Relaxed structures from a DFT study of interstitial Si at the Si core of the Frank partial of vacancy type in SiC (P63mc)

They can include metastable forms and reference structures, such as a clean host or a free molecule. Learned potentials proposed many of the starting structures, and made any amorphous part.

The defect in the perfect supercell (C384Si385, charge -2), relaxed in r2SCAN:
769
Lattice="15.992 -20.1532 0 15.992 20.1532 0 0 0 12.3107" pbc="T T T"
C 18.075 -15.741 0.03
C 10.609 -13.214 0.003
C 21.345 -13.228 0.004
Si 19.563 -12.597 0.001
C 8.862 -10.694 0.002
C 19.556 -10.696 0.001
Si 10.645 -10.07 0
Si 21.329 -10.08 0.002
C 10.653 -8.183 0.001
C 15.993 -8.191 0
C 21.328 -8.189 0.002
Si 7.103 -7.56 0.003
Si 12.436 -7.564 0.001
Si 17.77 -7.561 0.001
Si 23.102 -7.561 0.003
C 7.105 -5.666 0.003
C 12.435 -5.667 0.002
C 17.768 -5.664 0.002
C 23.099 -5.667 0.004
Si 26.65 -5.052 0.005
Si 5.328 -5.042 0.004
Si 10.659 -5.045 0.003
Si 15.99 -5.045 0.002
Si 21.323 -5.042 0.003
C 5.331 -3.155 0.004
C 10.66 -3.155 0.003
C 15.989 -3.155 0.003
C 21.318 -3.155 0.004
C 26.641 -3.174 0.006
Si 3.551 -2.521 0.004
Si 8.883 -2.524 0.004
Si 14.213 -2.526 0.003
Si 19.542 -2.524 0.003
Si 24.869 -2.528 0.004
C 30.201 -0.661 0.002
C 3.555 -0.628 0.003
C 8.887 -0.63 0.004
C 14.212 -0.631 0.003
C 19.535 -0.63 0.004
C 24.854 -0.639 0.005
Si 5.329 0 0.004
Si 10.661 -0.007 0.004
Si 15.987 -0.007 0.003
Si 21.312 -0.007 0.004
Si 26.634 -0.013 0.002
C 5.343 1.887 0.005
C 10.668 1.881 0.004
C 15.987 1.881 0.004
C 21.303 1.881 0.005
C 26.617 1.869 0.008
Si 7.118 2.516 0.004
Si 12.441 2.513 0.004
Si 17.762 2.513 0.004
Si 23.08 2.512 0.006
C 7.148 4.41 0.006
C 12.448 4.407 0.004
C 17.76 4.408 0.004
C 23.063 4.409 0.006
C 28.174 4.406 0.031
Si 5.373 5.031 0.007
Si 10.674 5.032 0.004
Si 15.989 5.032 0.004
Si 21.299 5.033 0.005
Si 26.495 5.039 0.016
C 10.671 6.921 0.003
C 15.988 6.92 0.004
C 21.303 6.923 0.004
Si 8.893 7.553 0.003
Si 14.215 7.552 0.003
Si 19.533 7.553 0.004
Si 24.842 7.565 0.002
C 8.89 9.448 0.003
C 14.214 9.445 0.004
C 19.536 9.447 0.004
Si 10.664 10.07 0.003
Si 15.989 10.07 0.004
Si 21.313 10.073 0.004
C 10.662 11.957 0.004
C 15.991 11.956 0.004
C 21.318 11.96 0.004
Si 12.438 12.588 0.004
Si 17.767 12.589 0.004
C 12.435 14.477 0.005
C 17.769 14.479 0.004
Si 15.991 15.104 0.004
C 15.993 16.984 0.003
Si 14.211 17.615 0.003
Si 15.116 -15.722 1.401
Si 15.113 -17.88 1.534
Si 13.064 -15.048 1.517
C 13.27 -13.171 1.535
Si 11.509 -12.566 1.536
Si 16.904 -12.58 1.546
C 11.525 -10.678 1.539
C 16.895 -10.684 1.545
C 22.22 -10.702 1.541
Si 13.324 -10.09 1.534
Si 18.667 -10.074 1.542
C 7.989 -8.189 1.543
C 13.324 -8.193 1.539
C 18.663 -8.183 1.54
C 23.991 -8.193 1.542
Si 9.768 -7.559 1.542
Si 15.102 -7.564 1.539
Si 20.437 -7.558 1.541
Si 25.766 -7.564 1.543
C 9.77 -5.665 1.542
C 15.101 -5.666 1.54
C 20.434 -5.663 1.542
C 25.762 -5.673 1.545
Si 7.993 -5.042 1.543
Si 13.324 -5.046 1.541
Si 18.656 -5.043 1.541
Si 23.987 -5.044 1.543
C 2.67 -3.165 1.544
C 7.995 -3.155 1.542
C 13.325 -3.156 1.542
C 18.653 -3.154 1.542
C 23.981 -3.158 1.544
C 29.312 -3.169 1.545
Si 6.217 -2.522 1.543
Si 11.548 -2.526 1.542
Si 16.877 -2.525 1.542
Si 22.206 -2.524 1.543
Si 27.53 -2.538 1.542
C 27.515 -0.657 1.542
C 6.222 -0.629 1.543
C 11.55 -0.631 1.542
C 16.874 -0.63 1.542
C 22.196 -0.632 1.544
Si 2.665 -0.001 1.546
Si 7.997 -0.005 1.543
Si 13.325 -0.008 1.542
Si 18.65 -0.007 1.543
Si 23.974 -0.008 1.543
Si 29.292 -0.042 1.536
C 29.272 1.821 1.54
C 2.682 1.884 1.548
C 8.008 1.882 1.543
C 13.328 1.881 1.542
C 18.646 1.882 1.543
C 23.959 1.878 1.547
Si 9.78 2.513 1.543
Si 15.101 2.513 1.542
Si 20.421 2.513 1.544
Si 25.738 2.511 1.543
C 9.795 4.408 1.543
C 15.104 4.407 1.542
C 20.414 4.408 1.545
Si 8.021 5.032 1.545
Si 13.332 5.032 1.542
Si 18.645 5.032 1.543
C 8.013 6.923 1.543
C 13.33 6.92 1.542
C 18.646 6.921 1.543
C 23.957 6.927 1.546
Si 6.233 7.554 1.543
Si 11.555 7.552 1.542
Si 16.874 7.552 1.543
Si 22.191 7.556 1.545
C 11.553 9.446 1.542
C 16.875 9.446 1.543
C 22.197 9.451 1.543
Si 8.001 10.072 1.541
Si 13.327 10.07 1.542
Si 18.651 10.071 1.543
Si 23.976 10.076 1.543
C 13.327 11.956 1.543
C 18.655 11.958 1.543
Si 15.103 12.589 1.543
Si 20.432 12.591 1.543
C 15.102 14.479 1.544
C 20.435 14.483 1.543
Si 13.324 15.104 1.544
Si 18.658 15.107 1.543
Si 16.883 17.616 1.546
Si 18.767 -15.112 1.588
C 18.69 -13.216 1.555
C 0.897 -0.659 1.552
Si 4.456 2.519 1.551
C 4.537 4.413 1.576
C 25.674 4.409 1.577
Si 23.931 5.034 1.56
C 16.017 -18.335 3.124
Si 17.781 -17.643 3.086
C 17.852 -15.742 3.116
C 10.636 -13.225 3.082
C 16.02 -13.166 3.11
C 21.35 -13.224 3.087
Si 14.214 -12.602 3.075
Si 19.568 -12.589 3.088
C 8.871 -10.701 3.082
C 14.216 -10.7 3.078
C 19.56 -10.691 3.083
Si 10.651 -10.075 3.083
Si 15.998 -10.078 3.082
Si 21.332 -10.076 3.081
C 10.655 -8.187 3.083
C 15.992 -8.186 3.08
C 21.328 -8.186 3.08
Si 7.104 -7.561 3.082
Si 12.437 -7.565 3.079
Si 17.77 -7.558 3.079
Si 23.103 -7.56 3.081
C 7.106 -5.667 3.082
C 12.436 -5.668 3.08
C 17.767 -5.662 3.08
C 23.099 -5.666 3.082
Si 5.329 -5.043 3.082
Si 10.659 -5.045 3.081
Si 15.989 -5.044 3.079
Si 21.322 -5.041 3.081
Si 26.651 -5.046 3.084
C 5.332 -3.157 3.082
C 10.661 -3.156 3.081
C 15.989 -3.154 3.08
C 21.317 -3.154 3.082
C 26.646 -3.163 3.086
Si 3.553 -2.524 3.083
Si 8.884 -2.525 3.081
Si 14.212 -2.526 3.08
Si 19.541 -2.524 3.081
Si 24.871 -2.524 3.082
C 3.56 -0.634 3.085
C 8.888 -0.631 3.081
C 14.212 -0.631 3.081
C 19.535 -0.63 3.082
C 24.863 -0.632 3.083
C 30.204 -0.645 3.084
Si 5.334 -0.004 3.085
Si 10.662 -0.007 3.081
Si 15.987 -0.007 3.081
Si 21.312 -0.006 3.082
Si 26.643 -0.007 3.079
C 5.35 1.881 3.087
C 10.669 1.881 3.081
C 15.986 1.881 3.081
C 21.303 1.881 3.084
C 26.633 1.88 3.082
Si 7.122 2.514 3.085
Si 12.442 2.512 3.081
Si 17.761 2.513 3.082
Si 23.08 2.513 3.085
Si 28.419 2.51 3.073
C 7.157 4.409 3.093
C 12.451 4.407 3.08
C 17.759 4.408 3.082
C 23.055 4.408 3.097
C 28.352 4.409 3.118
Si 5.386 5.036 3.1
Si 10.678 5.032 3.08
Si 15.988 5.032 3.081
Si 21.295 5.033 3.089
Si 26.594 5.031 3.104
C 10.673 6.921 3.08
C 15.988 6.92 3.081
C 21.303 6.923 3.084
Si 8.897 7.554 3.08
Si 14.215 7.552 3.081
Si 19.533 7.553 3.083
Si 24.857 7.555 3.084
C 8.892 9.449 3.08
C 14.214 9.445 3.081
C 19.537 9.448 3.083
Si 10.665 10.071 3.081
Si 15.989 10.071 3.082
Si 21.314 10.072 3.083
C 10.664 11.958 3.082
C 15.991 11.957 3.082
C 21.318 11.96 3.082
Si 12.439 12.589 3.082
Si 17.767 12.59 3.082
C 12.436 14.48 3.084
C 17.768 14.481 3.082
Si 15.99 15.105 3.083
C 15.991 16.986 3.087
Si 14.212 17.622 3.084
Si 16.007 20.11 3.104
Si 16.092 -15.054 3.237
Si 15.115 -17.643 4.63
Si 13.323 -15.126 4.626
Si 18.707 -15.115 4.636
C 13.325 -13.232 4.617
C 18.683 -13.216 4.624
Si 11.545 -12.606 4.618
Si 16.902 -12.567 4.633
C 11.545 -10.705 4.617
C 16.897 -10.675 4.629
C 22.226 -10.697 4.618
Si 13.328 -10.085 4.617
Si 18.67 -10.066 4.62
C 7.991 -8.192 4.621
C 13.324 -8.192 4.619
C 18.663 -8.178 4.618
C 23.993 -8.19 4.619
Si 9.77 -7.561 4.622
Si 15.101 -7.559 4.617
Si 20.438 -7.555 4.619
Si 25.767 -7.561 4.62
C 9.77 -5.667 4.621
C 15.101 -5.663 4.618
C 20.434 -5.661 4.619
C 25.763 -5.669 4.622
Si 7.994 -5.043 4.621
Si 13.324 -5.045 4.619
Si 18.656 -5.042 4.619
Si 23.987 -5.042 4.62
C 2.669 -3.164 4.623
C 7.997 -3.156 4.62
C 13.324 -3.156 4.619
C 18.653 -3.153 4.62
C 23.982 -3.155 4.621
C 29.315 -3.161 4.624
Si 6.219 -2.524 4.621
Si 11.548 -2.525 4.62
Si 16.876 -2.525 4.619
Si 22.207 -2.523 4.62
Si 27.539 -2.522 4.621
C 0.9 -0.655 4.641
C 6.226 -0.633 4.622
C 11.55 -0.631 4.62
C 16.873 -0.63 4.62
C 22.2 -0.629 4.621
C 27.536 -0.629 4.62
Si 2.671 -0.007 4.627
Si 8 -0.007 4.621
Si 13.325 -0.008 4.62
Si 18.649 -0.007 4.62
Si 23.979 -0.004 4.621
Si 29.32 -0.001 4.62
C 2.682 1.879 4.628
C 8.012 1.88 4.621
C 13.328 1.881 4.62
C 18.644 1.882 4.621
C 23.97 1.883 4.622
C 29.316 1.889 4.62
Si 4.457 2.515 4.625
Si 9.784 2.513 4.62
Si 15.101 2.513 4.62
Si 20.419 2.513 4.622
Si 25.751 2.514 4.623
C 4.495 4.413 4.632
C 9.805 4.408 4.62
C 15.104 4.407 4.62
C 20.407 4.408 4.624
C 25.722 4.409 4.64
Si 8.035 5.034 4.621
Si 13.332 5.032 4.619
Si 18.641 5.032 4.622
Si 23.957 5.031 4.63
C 8.019 6.925 4.619
C 13.331 6.92 4.62
C 18.645 6.921 4.621
C 23.968 6.922 4.623
Si 6.242 7.561 4.619
Si 11.556 7.553 4.619
Si 16.873 7.552 4.62
Si 22.197 7.553 4.622
C 11.553 9.447 4.619
C 16.875 9.446 4.62
C 22.201 9.448 4.621
Si 8.005 10.075 4.619
Si 13.327 10.071 4.62
Si 18.651 10.072 4.621
Si 23.981 10.071 4.622
C 13.327 11.957 4.621
C 18.654 11.958 4.621
Si 15.102 12.59 4.621
Si 20.431 12.591 4.621
C 15.101 14.48 4.622
C 20.434 14.483 4.621
Si 13.325 15.109 4.622
Si 18.657 15.107 4.621
Si 16.883 17.618 4.63
C 15.11 -15.744 4.687
Si 5.391 5.036 6.149
C 15.999 -18.268 6.173
Si 17.781 -17.637 6.169
C 17.801 -15.736 6.159
Si 16.004 -15.118 6.192
C 10.651 -13.232 6.16
C 16.008 -13.218 6.157
C 21.355 -13.222 6.153
Si 14.222 -12.607 6.16
Si 19.574 -12.582 6.15
C 8.877 -10.706 6.159
C 14.22 -10.703 6.157
C 19.566 -10.687 6.153
Si 10.66 -10.087 6.159
Si 15.998 -10.067 6.157
Si 21.336 -10.073 6.156
C 10.658 -8.194 6.158
C 15.99 -8.179 6.157
C 21.329 -8.184 6.157
Si 7.104 -7.562 6.159
Si 12.437 -7.566 6.158
Si 17.769 -7.555 6.157
Si 23.104 -7.558 6.158
C 7.106 -5.668 6.159
C 12.436 -5.668 6.158
C 17.767 -5.661 6.158
C 23.099 -5.665 6.159
Si 5.329 -5.043 6.16
Si 10.66 -5.045 6.159
Si 15.989 -5.042 6.157
Si 21.322 -5.04 6.158
Si 26.652 -5.042 6.16
C 5.333 -3.158 6.16
C 10.661 -3.156 6.159
C 15.989 -3.154 6.158
C 21.318 -3.153 6.159
C 26.649 -3.155 6.16
Si 3.554 -2.524 6.162
Si 8.884 -2.525 6.159
Si 14.212 -2.525 6.158
Si 19.541 -2.523 6.158
Si 24.873 -2.521 6.16
C 3.563 -0.634 6.164
C 8.89 -0.632 6.159
C 14.212 -0.631 6.159
C 19.536 -0.629 6.159
C 24.868 -0.628 6.16
C 30.206 -0.628 6.162
Si 0.005 -0.001 6.17
Si 5.336 -0.006 6.16
Si 10.663 -0.007 6.159
Si 15.987 -0.007 6.159
Si 21.313 -0.005 6.159
Si 26.65 -0.001 6.162
C 5.35 1.879 6.16
C 10.671 1.881 6.159
C 15.986 1.881 6.159
C 21.305 1.882 6.159
C 26.642 1.886 6.161
Si 7.123 2.514 6.158
Si 12.443 2.513 6.159
Si 17.76 2.513 6.159
Si 23.082 2.514 6.16
Si 28.43 2.519 6.166
C 7.16 4.409 6.153
C 12.453 4.407 6.159
C 17.756 4.407 6.16
C 23.061 4.408 6.16
C 28.425 4.413 6.172
Si 10.681 5.032 6.158
Si 15.987 5.032 6.159
Si 21.297 5.032 6.159
Si 26.641 5.028 6.167
C 10.675 6.921 6.158
C 15.987 6.92 6.159
C 21.305 6.922 6.159
Si 24.867 7.549 6.16
Si 8.9 7.555 6.157
Si 14.214 7.552 6.159
Si 19.534 7.553 6.159
C 14.214 9.445 6.159
C 19.537 9.447 6.159
C 8.894 9.45 6.158
Si 10.666 10.072 6.158
Si 15.989 10.071 6.159
Si 21.315 10.072 6.159
C 10.664 11.959 6.159
C 15.99 11.957 6.159
C 21.318 11.96 6.159
Si 12.439 12.59 6.159
Si 17.766 12.591 6.16
C 12.436 14.482 6.16
C 17.767 14.482 6.16
Si 15.988 15.107 6.162
C 15.988 16.988 6.164
Si 14.213 17.633 6.162
Si 15.109 -17.634 7.73
C 15.123 -15.732 7.728
Si 13.327 -15.126 7.731
Si 18.758 -15.104 7.651
C 13.324 -13.233 7.698
C 18.693 -13.207 7.677
Si 11.546 -12.608 7.702
Si 16.905 -12.57 7.676
C 11.546 -10.707 7.699
C 16.897 -10.678 7.684
C 22.225 -10.698 7.694
Si 13.329 -10.089 7.699
Si 18.671 -10.069 7.691
C 7.991 -8.192 7.697
C 13.325 -8.194 7.697
C 18.663 -8.18 7.695
C 23.993 -8.191 7.697
Si 9.77 -7.563 7.696
Si 15.101 -7.557 7.696
Si 20.438 -7.556 7.696
Si 25.767 -7.562 7.697
C 9.771 -5.668 7.697
C 15.1 -5.662 7.696
C 20.434 -5.662 7.697
C 25.763 -5.671 7.696
Si 7.994 -5.044 7.697
Si 13.324 -5.044 7.697
Si 18.656 -5.041 7.697
Si 23.988 -5.042 7.697
C 2.666 -3.16 7.699
C 7.997 -3.156 7.698
C 13.324 -3.155 7.697
C 18.653 -3.153 7.697
C 23.982 -3.155 7.697
C 29.314 -3.162 7.697
Si 6.22 -2.524 7.699
Si 11.548 -2.525 7.698
Si 16.877 -2.524 7.697
Si 22.207 -2.523 7.697
Si 27.539 -2.522 7.7
C 0.892 -0.639 7.702
C 6.227 -0.632 7.699
C 11.55 -0.631 7.698
C 16.874 -0.63 7.697
C 22.199 -0.63 7.697
C 27.534 -0.629 7.701
Si 2.666 0.002 7.701
Si 8 -0.006 7.698
Si 13.325 -0.007 7.698
Si 18.649 -0.007 7.697
Si 23.978 -0.005 7.698
Si 29.318 0.003 7.707
C 2.677 1.883 7.704
C 8.012 1.881 7.697
C 13.328 1.881 7.698
C 18.645 1.882 7.698
C 23.967 1.882 7.696
C 29.312 1.892 7.703
Si 4.454 2.516 7.695
Si 9.783 2.513 7.697
Si 15.101 2.513 7.698
Si 20.42 2.513 7.698
Si 25.748 2.513 7.7
C 4.527 4.412 7.667
C 9.802 4.408 7.695
C 15.104 4.407 7.699
C 20.41 4.408 7.696
C 25.714 4.408 7.684
Si 8.031 5.033 7.692
Si 13.332 5.032 7.699
Si 18.643 5.032 7.697
Si 23.955 5.031 7.691
C 8.018 6.924 7.695
C 13.33 6.92 7.698
C 18.645 6.921 7.697
C 23.967 6.922 7.695
Si 6.241 7.559 7.692
Si 11.556 7.552 7.698
Si 16.873 7.552 7.698
Si 22.197 7.553 7.696
C 11.553 9.446 7.698
C 16.875 9.446 7.698
C 22.201 9.448 7.697
Si 8.004 10.074 7.696
Si 13.327 10.07 7.698
Si 18.651 10.071 7.697
Si 23.981 10.071 7.697
C 13.326 11.956 7.698
C 18.654 11.958 7.698
Si 15.102 12.589 7.698
Si 20.43 12.592 7.698
C 15.1 14.478 7.698
C 20.433 14.484 7.698
Si 13.324 15.108 7.698
Si 18.655 15.11 7.699
Si 16.879 17.629 7.701
Si 16.191 -15.071 9.137
C 15.978 -18.285 9.244
Si 17.754 -17.605 9.249
C 17.954 -15.721 9.154
C 10.632 -13.227 9.235
C 16.026 -13.184 9.2
C 21.353 -13.225 9.227
Si 14.221 -12.619 9.235
Si 19.572 -12.592 9.223
C 8.871 -10.702 9.236
C 14.22 -10.708 9.236
C 19.562 -10.692 9.228
Si 10.654 -10.082 9.236
Si 15.999 -10.073 9.226
Si 21.333 -10.077 9.233
C 10.656 -8.191 9.234
C 15.991 -8.182 9.231
C 21.329 -8.187 9.235
Si 7.103 -7.561 9.235
Si 12.436 -7.566 9.236
Si 17.77 -7.557 9.234
Si 23.103 -7.56 9.235
C 7.105 -5.667 9.236
C 12.436 -5.668 9.235
C 17.768 -5.662 9.235
C 23.099 -5.666 9.235
Si 5.329 -5.042 9.237
Si 10.659 -5.045 9.235
Si 15.99 -5.044 9.236
Si 21.323 -5.041 9.236
Si 26.651 -5.047 9.234
C 5.332 -3.156 9.237
C 10.661 -3.156 9.236
C 15.989 -3.154 9.236
C 21.318 -3.154 9.236
C 26.645 -3.166 9.232
Si 3.553 -2.521 9.238
Si 8.884 -2.524 9.237
Si 14.212 -2.526 9.236
Si 19.541 -2.524 9.236
Si 24.871 -2.525 9.236
C 3.561 -0.631 9.237
C 8.888 -0.631 9.237
C 14.212 -0.631 9.236
C 19.536 -0.63 9.236
C 24.86 -0.634 9.236
C 30.199 -0.648 9.238
Si 5.333 -0.002 9.235
Si 10.662 -0.007 9.237
Si 15.987 -0.007 9.236
Si 21.312 -0.006 9.236
Si 26.641 -0.007 9.243
Si 31.977 -0.001 9.237
C 5.349 1.883 9.232
C 10.669 1.881 9.237
C 15.987 1.881 9.237
C 21.304 1.881 9.236
C 26.625 1.879 9.237
Si 7.122 2.515 9.233
Si 12.442 2.513 9.237
Si 17.761 2.513 9.237
Si 23.081 2.512 9.236
C 7.158 4.409 9.226
C 12.449 4.407 9.237
C 17.759 4.407 9.237
C 23.059 4.408 9.227
C 28.336 4.41 9.216
Si 5.388 5.035 9.217
Si 10.676 5.032 9.237
Si 15.988 5.032 9.237
Si 21.297 5.032 9.232
Si 26.59 5.031 9.22
C 10.672 6.921 9.236
C 15.988 6.92 9.237
C 21.303 6.922 9.234
Si 8.895 7.553 9.236
Si 14.215 7.552 9.237
Si 19.534 7.553 9.235
Si 24.857 7.554 9.235
C 8.891 9.449 9.236
C 14.214 9.445 9.237
C 19.537 9.447 9.236
Si 10.665 10.071 9.236
Si 15.989 10.07 9.237
Si 21.314 10.072 9.235
C 10.663 11.958 9.236
C 15.99 11.956 9.237
C 21.318 11.96 9.236
Si 12.438 12.589 9.236
Si 17.767 12.59 9.237
C 12.436 14.479 9.236
C 17.768 14.48 9.237
Si 15.989 15.105 9.236
C 15.989 16.983 9.235
Si 14.211 17.624 9.237
Si 28.42 2.505 9.26
C 15.872 -15.812 10.678
Si 18.776 -15.116 10.735
Si 16.915 -12.558 10.74
Si 15.082 -17.642 10.843
Si 13.085 -15.113 10.829
C 13.292 -13.223 10.767
C 18.695 -13.215 10.761
Si 11.523 -12.589 10.774
C 11.534 -10.694 10.777
C 16.902 -10.668 10.755
C 22.22 -10.702 10.773
Si 13.326 -10.091 10.775
Si 18.672 -10.068 10.767
C 7.989 -8.189 10.774
C 13.324 -8.194 10.774
C 18.666 -8.18 10.773
C 23.991 -8.193 10.774
Si 9.768 -7.559 10.773
Si 15.102 -7.564 10.773
Si 20.439 -7.556 10.774
Si 25.766 -7.564 10.774
C 9.769 -5.665 10.774
C 15.101 -5.666 10.774
C 20.435 -5.662 10.774
C 25.763 -5.673 10.774
Si 7.993 -5.042 10.775
Si 13.324 -5.046 10.774
Si 18.656 -5.043 10.774
Si 23.987 -5.044 10.775
C 2.669 -3.165 10.775
C 7.995 -3.155 10.775
C 13.325 -3.156 10.775
C 18.654 -3.154 10.775
C 23.981 -3.159 10.775
C 29.31 -3.171 10.775
Si 6.217 -2.521 10.776
Si 11.548 -2.525 10.775
Si 16.877 -2.525 10.775
Si 22.206 -2.524 10.775
Si 27.527 -2.541 10.777
C 0.899 -0.662 10.76
C 27.507 -0.667 10.778
C 6.223 -0.628 10.776
C 11.55 -0.631 10.776
C 16.874 -0.63 10.775
C 22.196 -0.632 10.775
Si 2.662 0.004 10.77
Si 7.997 -0.004 10.776
Si 13.325 -0.008 10.775
Si 18.65 -0.007 10.775
Si 23.974 -0.008 10.776
Si 29.286 -0.038 10.777
C 29.257 1.795 10.772
C 2.681 1.891 10.767
C 8.007 1.883 10.775
C 13.328 1.881 10.776
C 18.646 1.882 10.775
C 23.959 1.878 10.776
Si 4.457 2.521 10.769
Si 9.78 2.514 10.775
Si 15.101 2.513 10.776
Si 20.421 2.513 10.775
Si 25.739 2.509 10.778
C 4.544 4.412 10.752
C 9.795 4.408 10.775
C 15.104 4.407 10.776
C 20.415 4.408 10.775
C 25.682 4.408 10.758
Si 8.02 5.032 10.774
Si 13.331 5.032 10.776
Si 18.645 5.032 10.775
Si 23.936 5.033 10.765
C 8.012 6.923 10.774
C 13.33 6.92 10.776
C 18.646 6.921 10.775
C 23.956 6.926 10.772
Si 6.233 7.553 10.773
Si 11.554 7.552 10.775
Si 16.875 7.552 10.775
Si 22.191 7.555 10.774
C 11.552 9.446 10.775
C 16.875 9.446 10.775
C 22.196 9.45 10.774
Si 8.001 10.072 10.774
Si 13.327 10.07 10.775
Si 18.651 10.071 10.775
Si 23.975 10.076 10.773
C 13.326 11.956 10.775
C 18.654 11.958 10.775
Si 15.102 12.588 10.776
Si 20.431 12.591 10.775
C 15.101 14.477 10.776
C 20.434 14.483 10.775
Si 13.323 15.104 10.775
Si 18.657 15.107 10.776
Si 16.883 17.617 10.768
C 14.52 -15.986 11.206
Si 16.403 -14.993 12.145
C 16.042 -18.373 12.306
Si 17.784 -17.617 12.301
C 16.052 -13.137 12.28
Si 14.223 -12.633 12.299
C 14.218 -10.714 12.308
Si 15.998 -10.088 12.307
Si 28.415 2.509 12.299
Si 16.009 20.099 12.301
